Relaxed point defects in SrBaSeTe (R3m)

Each is one defect in a periodic cell, named by the atoms that it adds and removes. Nearby atoms may have rearranged, and its site needn't be the most stable one. Unless it was free, the lattice is the bulk crystal's, which may come from another functional.

One Se vacancy (Ba12Se11Sr12Te12, charge +2), loosely relaxed in r2SCAN+rVV10:
47
Lattice="-9.3635 2.703 -7.685 -2.3409 -9.4605 -7.685 -11.7044 1.3515 7.685" pbc="T T T"
Ba -11.858 -3.961 -11.725
Te -11.676 -6.742 -9.755
Te -7.048 -6.755 -9.737
Te -14.116 -2.692 -9.662
Te -9.373 -2.725 -9.736
Sr -18.494 -5.538 -7.884
Sr -14.017 -5.422 -7.758
Sr -9.371 -5.411 -7.778
Sr -11.732 -1.379 -7.759
Se -9.376 -8.109 -6.06
Se -4.655 -8.088 -6.082
Se -11.711 -4.066 -6.06
Se -7.044 -4.067 -6.076
Se -14.065 -0.01 -6.054
Se -9.333 0.014 -6.081
Se -16.423 -4.077 -6.025
Ba -7.067 -6.75 -4.164
Ba -14.024 -2.709 -4.153
Ba -9.379 -2.745 -4.164
Ba -4.723 -2.728 -4.207
Ba -16.38 1.374 -4.151
Ba -11.679 1.367 -4.238
Ba -16.37 -6.76 -4.131
Ba -11.702 -6.757 -4.13
Ba -18.578 -2.616 -4.012
Ba -7.019 1.17 -4.039
Te -2.454 -1.414 -2.064
Te -11.689 -1.248 -2.073
Te -13.949 2.666 -2.071
Te -7.045 -1.419 -1.978
Te -16.325 -1.317 -1.96
Te -13.996 -5.426 -1.91
Te -9.419 -5.436 -1.909
Te -18.721 2.756 -1.91
Sr -11.703 -3.785 -0.199
Sr -0.236 -0.136 -0.225
Sr -16.389 -4.06 -0.081
Sr -18.733 0.001 -0.081
Sr -9.363 0.031 -0.073
Sr -4.72 -0.009 -0.073
Sr -7.061 -4.076 -0.024
Sr -13.999 0.027 -0.049
Se -14.016 -2.724 1.634
Se -16.39 1.387 1.633
Se -11.685 1.363 1.642
Se -9.402 -2.722 1.66
Ba -11.7 -1.335 3.555

One Se vacancy (Ba12Se11Sr12Te12, charge +1, atomic moments summing to 0.2 μB), relaxed in r2SCAN+rVV10:
47
Lattice="-9.3635 2.703 -7.685 -2.3409 -9.4605 -7.685 -11.7044 1.3515 7.685" pbc="T T T"
Ba -11.749 -4.025 -11.807
Te -11.693 -6.753 -9.72
Te -7.033 -6.758 -9.708
Te -14.069 -2.708 -9.691
Te -9.367 -2.711 -9.705
Sr -18.61 -5.474 -7.812
Sr -14.027 -5.416 -7.762
Sr -9.372 -5.411 -7.769
Sr -11.724 -1.371 -7.762
Se -9.371 -8.111 -6.056
Se -4.679 -8.099 -6.067
Se -11.711 -4.06 -6.056
Se -7.036 -4.062 -6.063
Se -14.057 -0.006 -6.054
Se -9.355 -0.001 -6.067
Se -16.398 -4.068 -6.041
Ba -7.049 -6.753 -4.156
Ba -9.372 -2.726 -4.157
Ba -4.702 -2.715 -4.178
Ba -11.697 1.356 -4.188
Ba -16.376 -6.761 -4.138
Ba -11.704 -6.756 -4.141
Ba -18.68 -2.676 -4.104
Ba -14.035 -2.706 -4.15
Ba -7.02 1.295 -4.12
Ba -16.385 1.362 -4.15
Te -14.021 -5.419 -1.953
Te -9.395 -5.42 -1.951
Te -7.037 -1.37 -2.003
Te -2.391 -1.381 -2.026
Te -16.37 -1.342 -1.998
Te -11.698 -1.311 -2.028
Te -18.726 2.731 -1.952
Te -14.008 2.69 -2.03
Sr -16.393 -4.056 -0.079
Sr -7.036 -4.063 -0.058
Sr -11.706 -3.918 -0.127
Sr -0.125 -0.072 -0.14
Sr -18.731 -0.004 -0.078
Sr -14.029 0.01 -0.066
Sr -9.362 0.02 -0.075
Sr -4.707 -0.006 -0.077
Se -14.034 -2.708 1.632
Se -9.382 -2.707 1.643
Se -16.385 1.365 1.632
Se -11.697 1.356 1.634
Ba -11.702 -1.341 3.548

One Te vacancy (Ba12Se12Sr12Te11, charge +2), relaxed in r2SCAN+rVV10:
47
Lattice="-9.3635 2.703 -7.685 -2.3409 -9.4605 -7.685 -11.7044 1.3515 7.685" pbc="T T T"
Ba -11.709 -3.938 -11.976
Te -7.12 -6.763 -9.686
Te -14.013 -2.774 -9.698
Te -9.422 -2.78 -9.688
Sr -18.715 -5.394 -7.791
Sr -11.712 -1.373 -7.78
Sr -14.196 -5.315 -7.619
Sr -9.215 -5.316 -7.614
Se -9.408 -8.084 -6.111
Se -11.71 -4.099 -6.111
Se -14.07 -0.009 -6.081
Se -4.671 -8.112 -6.039
Se -21.087 -4.06 -6.038
Se -16.417 -4.032 -6.021
Se -6.983 -4.027 -6.026
Se -9.364 0.018 -6.04
Ba -11.798 1.301 -4.303
Ba -6.929 1.299 -4.29
Ba -16.383 -6.76 -4.119
Ba -11.708 -6.755 -4.14
Ba -7.022 -6.76 -4.15
Ba -18.738 -2.705 -4.13
Ba -14.04 -2.694 -4.123
Ba -9.37 -2.694 -4.15
Ba -4.674 -2.694 -4.123
Ba -16.38 1.358 -4.124
Te -14.049 -5.388 -2
Te -9.359 -5.398 -2.013
Te -2.349 -1.351 -1.984
Te -16.379 -1.343 -2.004
Te -11.647 -1.261 -2.019
Te -7.072 -1.28 -2.016
Te -18.717 2.699 -2.001
Te -13.942 2.713 -2.021
Sr -7.031 -4.054 -0.096
Sr -16.396 -4.042 -0.106
Sr -11.693 -4.044 -0.106
Sr -18.726 -0.008 -0.107
Sr -14.029 0.014 -0.091
Sr -4.709 0.012 -0.096
Sr -9.364 -0.168 0.066
Se -14.039 -2.676 1.61
Se -16.365 1.352 1.611
Se -11.668 1.378 1.582
Se -9.366 -2.732 1.664
Ba -11.71 -1.338 3.567
Sr -11.702 1.358 7.59

One Te vacancy (Ba12Se12Sr12Te11, charge +1, atomic moments summing to 0.2 μB), relaxed in r2SCAN+rVV10:
47
Lattice="-9.3635 2.703 -7.685 -2.3409 -9.4605 -7.685 -11.7044 1.3515 7.685" pbc="T T T"
Ba -11.709 -4.055 -11.867
Te -7.072 -6.756 -9.695
Te -14.031 -2.734 -9.698
Te -9.391 -2.74 -9.692
Sr -18.723 -5.401 -7.774
Sr -11.707 -1.354 -7.774
Sr -14.093 -5.371 -7.719
Sr -9.316 -5.374 -7.718
Se -9.39 -8.09 -6.092
Se -4.681 -8.108 -6.053
Se -21.073 -4.052 -6.051
Se -16.379 -4.051 -6.056
Se -11.706 -4.079 -6.091
Se -7.028 -4.052 -6.058
Se -9.366 0.008 -6.053
Se -14.029 0.014 -6.049
Ba -7.027 -6.755 -4.154
Ba -18.723 -2.694 -4.154
Ba -9.368 -2.701 -4.154
Ba -11.698 1.359 -4.188
Ba -7.032 1.355 -4.181
Ba -16.388 -6.755 -4.14
Ba -11.707 -6.754 -4.14
Ba -14.04 -2.693 -4.141
Ba -4.686 -2.701 -4.144
Ba -16.379 1.358 -4.142
Te -14.05 -5.392 -2.006
Te -9.361 -5.4 -2.003
Te -16.384 -1.345 -2.004
Te -11.678 -1.304 -2.009
Te -7.045 -1.319 -2.012
Te -2.347 -1.348 -2.002
Te -18.72 2.699 -2.007
Te -13.994 2.71 -2.011
Sr -16.393 -4.049 -0.09
Sr -11.703 -4.046 -0.089
Sr -7.017 -4.047 -0.086
Sr -18.73 -0.001 -0.09
Sr -14.049 0.004 -0.077
Sr -4.69 0.007 -0.088
Sr -9.361 -0.051 -0.034
Se -14.044 -2.715 1.639
Se -9.362 -2.69 1.629
Se -16.402 1.367 1.639
Se -11.685 1.367 1.598
Ba -11.708 -1.346 3.547
Sr -11.702 1.357 7.593

One Ba vacancy (Ba11Se12Sr12Te12, charge -2), relaxed in r2SCAN+rVV10:
47
Lattice="-9.3635 2.703 -7.685 -2.3409 -9.4605 -7.685 -11.7044 1.3515 7.685" pbc="T T T"
Ba -11.715 -4.042 -11.842
Te -11.703 -6.761 -9.716
Te -7.02 -6.755 -9.721
Te -14.065 -2.724 -9.713
Te -9.355 -2.707 -9.717
Sr -18.742 -5.397 -7.793
Sr -11.709 -1.357 -7.78
Sr -13.985 -5.438 -7.696
Sr -9.411 -5.438 -7.715
Se -9.267 -8.162 -6.151
Se -11.699 -3.95 -6.151
Se -7.03 -4.063 -6.06
Se -4.691 -8.115 -6.038
Se -21.065 -4.055 -6.03
Se -16.368 -4.06 -6.048
Se -14.05 -0.006 -6.04
Se -9.371 -0.01 -6.039
Ba -16.271 -6.753 -4.157
Ba -18.71 -2.695 -4.164
Ba -4.69 -2.712 -4.152
Ba -11.713 1.344 -4.159
Ba -7.015 1.331 -4.16
Ba -7.136 -6.769 -4.143
Ba -13.981 -2.788 -4.146
Ba -9.426 -2.801 -4.144
Ba -16.424 1.444 -4.145
Te -14.042 -5.409 -1.966
Te -9.355 -5.406 -1.955
Te -16.38 -1.351 -2.035
Te -7.046 -1.359 -2.027
Te -2.337 -1.353 -2.017
Te -11.686 -1.344 -2
Te -18.724 2.703 -1.964
Te -14.028 2.706 -1.997
Sr -14.018 -8.096 -0.105
Sr -16.375 -4.068 -0.091
Sr -11.703 -4.08 -0.108
Sr -7.024 -4.058 -0.08
Sr -18.729 0.011 -0.09
Sr -14.053 -0.011 -0.087
Sr -4.685 -0.005 -0.095
Sr -9.357 0.061 -0.011
Se -11.797 1.295 1.533
Se -9.356 -2.686 1.637
Se -14.041 -2.697 1.652
Se -16.375 1.346 1.652
Ba -11.639 -1.258 3.529

One Sr vacancy (Ba12Se12Sr11Te12, charge -2), relaxed in r2SCAN+rVV10:
47
Lattice="-9.3635 2.703 -7.685 -2.3409 -9.4605 -7.685 -11.7044 1.3515 7.685" pbc="T T T"
Ba -11.704 -4.123 -11.955
Te -11.704 -6.762 -9.708
Te -7.061 -6.759 -9.719
Te -14.025 -2.722 -9.703
Te -9.381 -2.741 -9.716
Sr -14.036 -5.407 -7.762
Sr -9.376 -5.418 -7.765
Sr -11.66 -1.318 -7.784
Sr -18.77 -5.419 -7.747
Se -9.386 -8.103 -6.059
Se -16.352 -4.052 -6.061
Se -11.708 -4.084 -6.059
Se -7.044 -4.072 -6.073
Se -14.033 0.003 -6.075
Se -4.838 -8.027 -5.98
Se -20.909 -3.967 -5.971
Se -9.367 -0.182 -5.979
Ba -11.645 1.382 -4.262
Ba -7.077 1.378 -4.27
Ba -4.691 -2.712 -4.157
Ba -16.363 -6.769 -4.09
Ba -11.738 -6.782 -4.078
Ba -7.063 -6.75 -4.123
Ba -18.671 -2.674 -4.134
Ba -14.021 -2.701 -4.14
Ba -9.372 -2.748 -4.125
Ba -16.367 1.365 -4.141
Te -14.048 -5.374 -2.02
Te -9.372 -5.415 -1.957
Te -2.37 -1.372 -2.043
Te -16.358 -1.339 -1.968
Te -11.695 -1.32 -2.001
Te -7.025 -1.333 -2.014
Te -18.692 2.677 -2.022
Te -14.016 2.691 -1.997
Sr -16.38 -4.115 -0.087
Sr -11.733 -4.091 -0.063
Sr -7.003 -4.049 -0.086
Sr -18.773 0.028 -0.087
Sr -14.031 0.004 -0.062
Sr -9.356 0.002 -0.077
Sr -4.627 0.016 -0.1
Se -14.044 -2.702 1.632
Se -9.341 -2.68 1.624
Se -16.381 1.345 1.632
Se -11.699 1.35 1.634
Ba -11.698 -1.332 3.596

One Sr vacancy (Ba12Se12Sr11Te12, charge -1, atomic moments summing to 0.6 μB), relaxed in r2SCAN+rVV10:
47
Lattice="-9.3635 2.703 -7.685 -2.3409 -9.4605 -7.685 -11.7044 1.3515 7.685" pbc="T T T"
Ba -11.702 -4.133 -11.959
Te -11.709 -6.766 -9.705
Te -7.056 -6.768 -9.719
Te -14.008 -2.689 -9.705
Te -9.385 -2.735 -9.717
Sr -14.032 -5.404 -7.766
Sr -9.376 -5.418 -7.772
Sr -18.767 -5.403 -7.734
Sr -11.647 -1.356 -7.745
Se -9.39 -8.099 -6.05
Se -7.037 -4.068 -6.069
Se -16.349 -4.046 -6.069
Se -14.032 0.002 -6.077
Se -4.836 -8.033 -5.989
Se -11.707 -4.089 -6.05
Se -20.907 -3.967 -5.974
Se -9.37 -0.178 -5.988
Ba -11.644 1.381 -4.259
Ba -7.086 1.385 -4.275
Ba -4.701 -2.717 -4.196
Ba -11.732 -6.78 -4.098
Ba -16.384 -6.738 -4.142
Ba -7.058 -6.745 -4.123
Ba -18.671 -2.674 -4.13
Ba -14.033 -2.696 -4.149
Ba -9.366 -2.746 -4.125
Ba -16.371 1.353 -4.146
Te -14.063 -5.408 -2.001
Te -9.377 -5.417 -1.964
Te -16.356 -1.341 -1.965
Te -11.698 -1.348 -1.999
Te -6.992 -1.335 -2.016
Te -2.331 -1.347 -1.994
Te -18.735 2.684 -2.001
Te -14.032 2.7 -1.998
Sr -16.396 -4.106 -0.078
Sr -7.003 -4.048 -0.085
Sr -18.772 0.013 -0.079
Sr -14.029 0.005 -0.069
Sr -9.352 0.004 -0.08
Sr -4.657 0.046 -0.06
Sr -11.716 -4.097 -0.047
Se -14.041 -2.701 1.631
Se -9.335 -2.681 1.617
Se -16.379 1.346 1.63
Se -11.701 1.349 1.635
Ba -11.682 -1.364 3.547

One interstitial Se atom (Ba12Se13Sr12Te12, charge -2), relaxed in r2SCAN+rVV10:
49
Lattice="-9.3635 2.703 -7.685 -2.3409 -9.4605 -7.685 -11.7044 1.3515 7.685" pbc="T T T"
Ba -11.713 -4.086 -11.826
Te -11.709 -6.761 -9.714
Te -7.076 -6.765 -9.667
Te -14.028 -2.692 -9.663
Te -9.392 -2.75 -9.668
Sr -18.758 -5.382 -7.765
Sr -14.005 -5.38 -7.763
Sr -9.389 -5.424 -7.747
Sr -11.708 -1.353 -7.711
Se -7.053 -4.072 -6.087
Se -16.386 -4.014 -6.069
Se -9.304 -8.107 -6.022
Se -4.708 -8.117 -6.002
Se -21.051 -4.046 -6.035
Se -11.671 -4.007 -6.022
Se -14.096 -0.032 -5.98
Se -9.381 -0.02 -6
Ba -18.747 -2.718 -4.155
Ba -4.7 -2.716 -4.154
Ba -11.715 1.346 -4.158
Ba -16.397 -6.705 -4.128
Ba -11.645 -6.725 -4.136
Ba -6.992 -6.725 -4.144
Ba -14.05 -2.732 -4.131
Ba -9.32 -2.696 -4.144
Ba -16.411 1.361 -4.131
Ba -7.05 1.358 -4.141
Te -14.015 -5.434 -2.028
Te -9.307 -5.375 -1.997
Te -16.437 -1.381 -2.033
Te -11.67 -1.376 -2.028
Te -7.007 -1.345 -1.98
Te -18.736 2.742 -2.025
Te -14.047 2.746 -2.028
Te -2.334 -1.349 -1.671
Sr -14.063 -0.008 -0.216
Sr -16.394 -4.117 -0.094
Sr -11.7 -4.095 -0.08
Sr -7.004 -4.045 -0.065
Sr -18.784 0.021 -0.094
Sr -9.32 0.021 -0.076
Sr -14.028 -8.099 -0.033
Sr -4.684 -0.007 -0.027
Se -14.062 -3.126 1.482
Se -16.759 1.547 1.478
Se -11.307 1.581 1.495
Se -9.327 -2.726 1.617
Se -14.012 0.017 2.568
Ba -11.662 -1.391 3.557

One interstitial Se atom (Ba12Se13Sr12Te12, charge -1, atomic moments summing to 0.6 μB), relaxed in r2SCAN+rVV10:
49
Lattice="-9.3635 2.703 -7.685 -2.3409 -9.4605 -7.685 -11.7044 1.3515 7.685" pbc="T T T"
Ba -11.704 -4.065 -11.863
Te -11.693 -6.754 -9.743
Te -7.08 -6.75 -9.676
Te -9.381 -2.759 -9.677
Te -14.03 -2.712 -9.702
Sr -18.735 -5.385 -7.792
Sr -14.015 -5.398 -7.795
Sr -9.404 -5.432 -7.757
Sr -11.709 -1.411 -7.727
Se -7.089 -4.094 -6.102
Se -21.034 -4.036 -6.056
Se -16.376 -3.973 -6.115
Se -9.348 -8.117 -6.037
Se -4.698 -8.121 -6.046
Se -11.702 -4.039 -6.036
Se -14.064 -0.013 -6.036
Se -9.381 -0.009 -6.044
Ba -11.702 -6.757 -4.168
Ba -4.819 -2.784 -4.184
Ba -18.714 -2.697 -4.154
Ba -11.707 1.35 -4.158
Ba -7.029 1.354 -4.178
Ba -7.015 -6.772 -4.148
Ba -16.406 -6.531 -4.149
Ba -14.047 -2.693 -4.132
Ba -9.369 -2.693 -4.147
Ba -16.377 1.344 -4.132
Te -14.019 -5.417 -2.023
Te -9.339 -5.395 -2.04
Te -16.385 -1.351 -1.989
Te -11.717 -1.338 -1.999
Te -7.022 -1.336 -2.015
Te -18.721 2.733 -2.024
Te -14.039 2.683 -1.996
Te -2.352 -1.359 -1.684
Sr -16.398 -4.094 -0.099
Sr -11.689 -4.074 -0.107
Sr -7 -4.043 -0.116
Sr -18.765 0.009 -0.099
Sr -9.34 0.02 -0.109
Sr -13.994 -8.081 -0.048
Sr -4.734 0.022 -0.041
Sr -14.044 -0.002 0.058
Se -14.054 -2.98 1.48
Se -16.629 1.481 1.479
Se -11.452 1.496 1.465
Se -9.288 -2.736 1.57
Se -13.989 0.031 3.11
Ba -11.517 -1.483 3.539

One interstitial Te atom (Ba12Se12Sr12Te13, charge -2), relaxed in r2SCAN+rVV10:
49
Lattice="-9.3635 2.703 -7.685 -2.3409 -9.4605 -7.685 -11.7044 1.3515 7.685" pbc="T T T"
Ba -11.731 -4.117 -11.803
Te -11.733 -6.78 -9.707
Te -7.117 -6.758 -9.646
Te -9.407 -2.784 -9.642
Te -14.033 -2.69 -9.65
Sr -18.754 -5.391 -7.74
Sr -13.993 -5.376 -7.746
Sr -9.429 -5.446 -7.723
Sr -11.712 -1.348 -7.711
Se -7.06 -4.076 -6.095
Se -16.391 -4.007 -6.061
Se -9.278 -8.111 -6.009
Se -4.721 -8.134 -6.007
Se -21.07 -4.056 -6.039
Se -11.664 -3.983 -6.009
Se -14.09 -0.028 -5.977
Se -9.4 -0.022 -6.007
Ba -18.794 -2.742 -4.177
Ba -14.042 -2.736 -4.151
Ba -4.724 -2.733 -4.151
Ba -11.709 1.349 -4.169
Ba -16.41 1.369 -4.152
Ba -11.59 -6.692 -4.077
Ba -6.989 -6.709 -4.148
Ba -9.306 -2.698 -4.148
Ba -7.085 1.357 -4.122
Ba -16.4 -6.587 -4.041
Te -16.516 -1.43 -2.094
Te -13.995 -5.413 -2.003
Te -9.285 -5.36 -1.958
Te -11.642 -1.389 -2.046
Te -7.006 -1.348 -1.971
Te -18.703 2.752 -2.001
Te -14.045 2.778 -2.048
Te -2.342 -1.354 -1.703
Sr -14.134 -0.047 -0.512
Sr -16.415 -4.134 -0.087
Sr -11.711 -4.086 -0.054
Sr -18.803 0.015 -0.086
Sr -9.306 0.024 -0.061
Sr -14.036 -8.103 -0.032
Sr -6.994 -4.037 -0.05
Sr -4.682 -0.011 -0.027
Se -14.104 -3.202 1.508
Se -16.837 1.554 1.505
Se -11.137 1.674 1.528
Se -9.325 -2.733 1.624
Te -13.911 0.07 2.389
Ba -11.555 -1.449 3.648

One interstitial Te atom (Ba12Se12Sr12Te13, charge -1, atomic moments summing to 0.6 μB), relaxed in r2SCAN+rVV10:
49
Lattice="-9.3635 2.703 -7.685 -2.3409 -9.4605 -7.685 -11.7044 1.3515 7.685" pbc="T T T"
Ba -11.765 -4.102 -11.83
Te -11.736 -6.778 -9.731
Te -14.033 -2.615 -9.704
Te -7.179 -6.767 -9.63
Te -9.447 -2.866 -9.609
Sr -14.025 -5.299 -7.802
Sr -9.47 -5.479 -7.663
Sr -4.779 -5.484 -7.75
Sr -18.728 -5.439 -7.719
Sr -11.723 -1.355 -7.707
Sr -7.134 -1.4 -7.745
Se -21.136 -4.093 -6.086
Se -9.283 -8.129 -5.98
Se -4.731 -8.146 -6.023
Se -7.039 -4.062 -6.033
Se -16.408 -4.046 -6.048
Se -11.675 -3.973 -5.981
Se -14.081 -0.023 -5.973
Se -9.414 -0.022 -6.024
Ba -18.881 -2.801 -4.245
Ba -14.063 -2.756 -4.161
Ba -4.503 -2.601 -4.247
Ba -16.435 1.36 -4.164
Ba -6.992 -6.713 -4.117
Ba -9.316 -2.694 -4.113
Ba -11.72 1.341 -4.144
Ba -7.089 1.322 -4.146
Ba -16.463 -6.581 -3.958
Ba -11.523 -6.652 -3.922
Te -16.671 -1.515 -2.179
Te -14.037 -5.401 -1.954
Te -11.714 -1.376 -2.023
Te -6.956 -1.373 -2.007
Te -14.067 2.723 -2.025
Te -9.262 -5.345 -1.87
Te -18.704 2.712 -1.944
Te -2.35 -1.361 -1.836
Sr -14.392 -0.176 -0.596
Sr -9.3 -0.021 -0.094
Sr -11.747 -4.033 -0.032
Sr -6.972 -4.022 -0.029
Sr -4.692 -0.019 -0.025
Sr -0.033 -0.018 -0.04
Se -14.183 -3.007 1.55
Se -16.697 1.392 1.542
Se -10.915 1.852 1.533
Se -9.37 -2.728 1.643
Te -13.268 0.377 2.043
Ba -11.559 -1.562 3.789

One interstitial Ba atom (Ba13Se12Sr12Te12, charge +2), loosely relaxed in r2SCAN+rVV10:
49
Lattice="-9.3635 2.703 -7.685 -2.3409 -9.4605 -7.685 -11.7044 1.3515 7.685" pbc="T T T"
Ba -11.636 -4.063 -11.872
Te -11.67 -6.734 -9.682
Te -7.013 -6.685 -9.728
Te -14.03 -2.918 -9.737
Te -9.303 -2.724 -9.728
Sr -18.753 -5.451 -7.798
Sr -9.378 -5.411 -7.768
Sr -14.047 -5.496 -7.735
Sr -16.78 -1.573 -7.673
Sr -11.319 -1.557 -7.618
Se -16.403 -4.09 -6.066
Se -7.046 -4.065 -6.096
Se -21.02 -4.023 -6.069
Se -9.402 -8.074 -6.037
Se -4.653 -8.042 -6.021
Se -11.696 -4.102 -6.035
Se -9.293 -0.004 -6.02
Se -14.027 0.011 -5.772
Ba -4.691 -2.705 -4.492
Ba -11.783 -6.801 -4.153
Ba -16.397 -6.726 -4.193
Ba -18.701 -2.682 -4.153
Ba -6.998 1.421 -4.186
Ba -7.072 -6.743 -4.142
Ba -14.047 -2.761 -4.1
Ba -9.378 -2.747 -4.143
Ba -16.439 1.382 -4.103
Ba -11.634 1.396 -4.093
Te -9.464 -5.456 -2.053
Te -7.204 -1.231 -2.053
Te -14.075 -5.44 -2
Te -11.686 -1.359 -2.028
Te -16.376 -1.342 -2.016
Te -2.147 -1.235 -2.035
Te -18.771 2.698 -2.003
Te -14.047 2.726 -2.028
Ba -4.68 -2.702 -1.021
Sr -14.022 0.016 -0.153
Sr -16.357 -4.03 -0.119
Sr -11.761 -4.048 -0.112
Sr -18.695 0.017 -0.119
Sr -9.445 0.05 -0.051
Sr -13.968 -8.063 -0.015
Sr -4.668 0.441 0.062
Se -14.034 -2.697 1.593
Se -9.408 -2.693 1.619
Se -11.754 1.327 1.632
Se -16.379 1.365 1.593
Ba -11.688 -1.37 3.493

One interstitial Sr atom (Ba12Se12Sr13Te12, charge +2), loosely relaxed in r2SCAN+rVV10:
49
Lattice="-9.3635 2.703 -7.685 -2.3409 -9.4605 -7.685 -11.7044 1.3515 7.685" pbc="T T T"
Ba -11.649 -4.054 -11.858
Te -11.688 -6.743 -9.69
Te -7.019 -6.693 -9.72
Te -14.028 -2.827 -9.692
Te -9.311 -2.726 -9.721
Sr -18.751 -5.443 -7.793
Sr -9.384 -5.413 -7.769
Sr -14.049 -5.48 -7.737
Sr -16.753 -1.559 -7.648
Sr -11.343 -1.545 -7.613
Se -7.044 -4.063 -6.099
Se -21.037 -4.033 -6.063
Se -9.397 -8.068 -6.028
Se -4.652 -8.04 -6.015
Se -16.404 -4.1 -6.049
Se -11.688 -4.1 -6.027
Se -9.291 -0.004 -6.014
Se -14.039 0.004 -5.938
Ba -4.684 -2.701 -4.499
Ba -16.404 -6.747 -4.173
Ba -6.996 1.406 -4.172
Ba -11.766 -6.791 -4.147
Ba -7.056 -6.728 -4.13
Ba -18.717 -2.692 -4.147
Ba -14.04 -2.744 -4.125
Ba -9.357 -2.742 -4.129
Ba -16.422 1.379 -4.126
Ba -11.658 1.382 -4.122
Te -14.072 -5.431 -2.011
Te -9.445 -5.449 -2.039
Te -11.685 -1.358 -2.036
Te -16.368 -1.339 -2.027
Te -7.124 -1.271 -2.009
Te -2.228 -1.282 -1.987
Te -18.765 2.696 -2.012
Te -14.046 2.727 -2.037
Sr -4.681 -2.7 -1.068
Sr -14.014 0.022 -0.155
Sr -11.753 -4.052 -0.107
Sr -16.361 -4.037 -0.127
Sr -18.702 0.017 -0.127
Sr -9.432 0.041 -0.052
Sr -13.98 -8.069 -0.026
Sr -4.671 0.416 0.069
Se -14.032 -2.699 1.586
Se -9.415 -2.689 1.635
Se -11.747 1.332 1.636
Se -16.379 1.367 1.586
Ba -11.708 -1.366 3.511

Se in place of one Ba atom (Ba11Se13Sr12Te12, charge +2), relaxed in r2SCAN+rVV10:
48
Lattice="-9.3635 2.703 -7.685 -2.3409 -9.4605 -7.685 -11.7044 1.3515 7.685" pbc="T T T"
Ba -11.693 -4.065 -11.79
Te -11.686 -6.761 -9.678
Te -6.961 -6.769 -9.673
Te -14.112 -2.743 -9.668
Te -9.322 -2.664 -9.677
Sr -11.694 -1.374 -7.775
Sr -18.68 -5.451 -7.691
Sr -13.992 -5.451 -7.686
Sr -9.418 -5.45 -7.679
Sr -4.795 -5.356 -7.674
Sr -7.017 -1.503 -7.671
Sr -16.272 -1.302 -7.665
Sr -9.414 2.658 -7.684
Se -4.644 -8.095 -6.089
Se -21.075 -4.077 -6.104
Se -16.41 -4.035 -6.079
Se -9.313 0.001 -6.089
Se -9.383 -8.114 -5.986
Se -11.701 -4.052 -6.02
Se -7.037 -4.082 -5.996
Se -14.004 0.011 -6.043
Ba -16.415 -6.812 -4.226
Ba -7.009 -6.843 -4.187
Ba -14.002 -2.694 -4.202
Ba -9.416 -2.678 -4.187
Ba -16.343 1.353 -4.198
Ba -18.734 -2.724 -4.136
Ba -4.688 -2.722 -4.086
Ba -11.677 1.348 -4.109
Ba -7.011 1.339 -4.104
Se -11.715 -6.811 -3.56
Te -13.728 -5.629 -2.28
Te -9.704 -5.627 -2.28
Te -16.38 -1.371 -2.007
Te -11.708 -1.383 -1.976
Te -7.08 -1.415 -1.979
Te -2.313 -1.347 -2.01
Te -14.055 2.69 -1.977
Sr -14.04 -0.014 -0.079
Sr -4.685 -0.006 -0.087
Sr -11.704 -4.023 -0.009
Sr -9.368 0.044 0
Se -14.083 -2.765 1.587
Se -9.347 -2.759 1.606
Se -16.439 1.324 1.589
Se -11.691 1.345 1.704
Ba -11.757 -1.372 3.454
Te -9.386 0.336 5.417

Se in place of one Ba atom (Ba11Se13Sr12Te12, charge -2), loosely relaxed in r2SCAN+rVV10:
48
Lattice="-9.3635 2.703 -7.685 -2.3409 -9.4605 -7.685 -11.7044 1.3515 7.685" pbc="T T T"
Ba -11.673 -4.012 -11.81
Te -11.689 -6.757 -9.715
Te -14.015 -2.727 -9.657
Te -9.347 -2.634 -9.705
Te -7.104 -6.685 -9.619
Sr -11.686 -1.294 -7.75
Sr -18.696 -5.381 -7.743
Sr -13.908 -5.445 -7.616
Sr -9.463 -5.397 -7.644
Se -9.158 -8.121 -6.116
Se -11.687 -3.85 -6.107
Se -4.663 -8.081 -5.999
Se -21.043 -4.041 -5.999
Se -16.352 -4.034 -5.998
Se -7.007 -4.048 -6.005
Se -14.061 0.035 -6.005
Se -9.364 0.013 -5.983
Ba -7.078 -6.741 -4.078
Ba -9.403 -2.783 -4.11
Ba -18.738 -2.661 -4.145
Ba -13.986 -2.748 -4.118
Ba -4.594 -2.719 -4.139
Ba -7.001 1.347 -4.147
Ba -11.718 1.37 -4.132
Ba -16.476 1.524 -4.125
Ba -16.421 -6.628 -3.976
Te -6.924 -1.389 -2.05
Te -16.43 -1.349 -2.041
Te -11.695 -1.322 -1.964
Te -2.281 -1.317 -1.994
Te -14.011 2.711 -1.959
Te -14.042 -5.378 -1.934
Te -9.337 -5.398 -1.935
Te -18.688 2.687 -1.811
Sr -9.221 -0.063 -0.163
Sr -13.996 -8.064 -0.056
Sr -11.681 -4.076 -0.087
Sr -14.17 -0.068 -0.148
Sr -4.624 0.003 -0.062
Sr -6.992 -4.071 -0.049
Sr -16.372 -4.045 -0.045
Sr -18.737 0.001 -0.021
Se -9.331 -2.716 1.623
Se -12.215 1.389 1.601
Se -13.989 -2.678 1.657
Se -16.346 1.35 1.697
Se -9.834 1.609 2.156
Ba -11.519 -1.122 3.528
